Relaxed structures: Fm-3m Co(110) on I41/a CaWO4(112)

6 cells of Co(110) on 1 of CaWO4(112), with [001] along [11-1]; the film is strained by −0.6% and −3.9% in the plane and +2.5% along its normal. The learned potential PET-MAD placed the film on the substrate, for up to three pairs of terminations. DFT then relaxed up to 6 Å on each side of the interface, with the rest of the substrate held and the rest of the film rigid, and the same atoms of each slab alone.

The interface (Ca12Co60O48W12), relaxed in r2SCAN+rVV10:
132
Lattice="6.732 0 0 0 7.3846 0 0 0 44.8" pbc="T T F"
O 0.196 5.688 6.843
O 3.907 5.942 7.766
O 1.712 0.399 7.975
O 4.315 1.527 8.152
W 3.347 0.044 8.548
W 0.002 5.483 8.53
Ca 6.627 1.698 8.716
Ca 3.489 3.776 8.675
O 5.79 3.942 8.722
O 1.61 5.08 9.24
O 6.029 6.965 9.335
O 2.004 2.258 9.909
O 3.331 7.13 10.335
O 5.972 2.203 10.889
O 3.791 4.058 10.978
O 6.373 5.136 11.413
Ca 2.003 5.554 11.635
W 2.013 1.849 11.652
W 5.383 3.684 11.698
Ca 5.35 7.351 11.652
O 1.012 0.387 11.897
O 3.624 1.552 12.368
O 1.362 3.298 12.472
O 4.035 5.851 13.009
O 5.352 3.38 13.452
O 1.303 5.915 13.977
O 5.765 0.312 14.082
O 1.646 1.469 14.499
W 0.657 0 14.774
Ca 4.023 1.846 14.774
Ca 0.657 3.692 14.774
W 4.023 5.538 14.774
O 3.034 4.069 15.05
O 5.646 5.226 15.466
O 3.376 7.008 15.572
O 6.06 2.158 16.097
O 0.645 7.072 16.539
O 3.328 2.223 17.064
O 1.058 4.004 17.17
O 3.671 5.162 17.586
Ca 2.682 0 17.862
W 6.048 1.846 17.862
W 2.682 3.692 17.862
Ca 6.048 5.538 17.862
O 5.059 0.377 18.137
O 0.939 1.534 18.554
O 5.401 3.315 18.659
O 1.353 5.851 19.184
O 2.67 3.38 19.627
O 5.399 5.919 20.149
O 3.134 0.394 20.273
O 5.681 1.516 20.684
W 4.747 0.016 20.944
Ca 4.64 3.675 20.894
W 1.299 5.594 20.949
Ca 1.392 1.881 20.999
O 0.37 4.061 21.285
O 2.958 5.326 21.526
O 0.685 7.125 21.634
O 3.231 2.234 22.614
O 4.737 7.096 22.699
O 5.086 4.255 23.048
O 0.511 2.2 23.198
O 1.01 5.369 23.477
W 6.731 3.869 23.633
Ca 0.032 0.099 23.943
Ca 3.326 5.553 23.888
O 2.351 0.24 24.404
W 3.249 1.848 24.4
O 2.437 3.535 24.832
O 4.982 1.472 24.861
O 6.264 3.857 25.347
Co 2.173 0.13 26.46
Co 5.351 0.125 26.583
Co 2.21 2.639 26.588
Co 5.434 2.574 26.608
Co 5.503 5.16 26.632
Co 2.135 5.056 26.674
Co 0.482 1.369 27.739
Co 0.459 6.328 27.728
Co 3.753 6.288 27.79
Co 3.732 1.371 27.87
Co 0.42 3.81 27.886
Co 3.827 3.826 27.886
Co 2.1 0.136 29.11
Co 5.483 0.142 29.059
Co 2.095 2.607 29.111
Co 5.482 2.577 29.082
Co 2.09 5.064 29.1
Co 5.492 5.078 29.085
Co 0.416 1.365 30.349
Co 3.796 6.295 30.349
Co 3.795 1.363 30.359
Co 0.412 3.834 30.362
Co 3.803 3.831 30.355
Co 0.415 6.294 30.351
Co 2.102 0.139 31.616
Co 5.472 0.138 31.617
Co 2.103 2.599 31.614
Co 5.474 2.598 31.619
Co 2.109 5.064 31.618
Co 5.47 5.062 31.625
Co 0.422 1.369 32.88
Co 3.788 1.369 32.88
Co 0.422 3.831 32.88
Co 3.788 3.831 32.88
Co 0.422 6.292 32.88
Co 3.788 6.292 32.88
Co 2.105 0.139 34.149
Co 5.471 0.139 34.149
Co 2.105 2.6 34.149
Co 5.471 2.6 34.149
Co 2.105 5.062 34.149
Co 5.471 5.062 34.149
Co 0.422 1.369 35.418
Co 3.788 1.369 35.418
Co 0.422 3.831 35.418
Co 3.788 3.831 35.418
Co 0.422 6.292 35.418
Co 3.788 6.292 35.418
Co 2.105 0.139 36.687
Co 5.471 0.139 36.687
Co 2.105 2.6 36.687
Co 5.471 2.6 36.687
Co 2.105 5.062 36.687
Co 5.471 5.062 36.687
Co 0.422 1.369 37.956
Co 3.788 1.369 37.956
Co 0.422 3.831 37.956
Co 3.788 3.831 37.956
Co 0.422 6.292 37.956
Co 3.788 6.292 37.956

The strained slab of Fm-3m Co(110) alone (Co60), relaxed in r2SCAN+rVV10:
60
Lattice="6.732 0 0 0 7.3846 0 0 0 25.6" pbc="T T F"
Co 2.081 0.219 7.201
Co 5.447 0.219 7.201
Co 2.081 2.681 7.201
Co 5.447 2.681 7.201
Co 2.081 5.142 7.201
Co 5.447 5.142 7.201
Co 0.398 1.343 8.331
Co 3.764 1.343 8.331
Co 0.398 3.804 8.331
Co 3.764 3.804 8.331
Co 0.398 6.266 8.331
Co 3.764 6.266 8.331
Co 2.081 0.135 9.63
Co 5.447 0.135 9.63
Co 2.081 2.597 9.63
Co 5.447 2.597 9.63
Co 2.081 5.058 9.63
Co 5.447 5.058 9.63
Co 0.398 1.358 10.893
Co 3.764 1.358 10.893
Co 0.398 3.819 10.893
Co 3.764 3.819 10.893
Co 0.398 6.281 10.893
Co 3.764 6.281 10.893
Co 2.081 0.133 12.173
Co 5.447 0.133 12.173
Co 2.081 2.594 12.173
Co 5.447 2.594 12.173
Co 2.081 5.056 12.173
Co 5.447 5.056 12.173
Co 0.398 1.367 13.434
Co 3.764 1.367 13.434
Co 0.398 3.829 13.434
Co 3.764 3.829 13.434
Co 0.398 6.29 13.434
Co 3.764 6.29 13.434
Co 2.081 0.136 14.703
Co 5.447 0.136 14.703
Co 2.081 2.598 14.703
Co 5.447 2.598 14.703
Co 2.081 5.059 14.703
Co 5.447 5.059 14.703
Co 0.398 1.367 15.972
Co 3.764 1.367 15.972
Co 0.398 3.829 15.972
Co 3.764 3.829 15.972
Co 0.398 6.29 15.972
Co 3.764 6.29 15.972
Co 2.081 0.136 17.241
Co 5.447 0.136 17.241
Co 2.081 2.598 17.241
Co 5.447 2.598 17.241
Co 2.081 5.059 17.241
Co 5.447 5.059 17.241
Co 0.398 1.367 18.51
Co 3.764 1.367 18.51
Co 0.398 3.829 18.51
Co 3.764 3.829 18.51
Co 0.398 6.29 18.51
Co 3.764 6.29 18.51
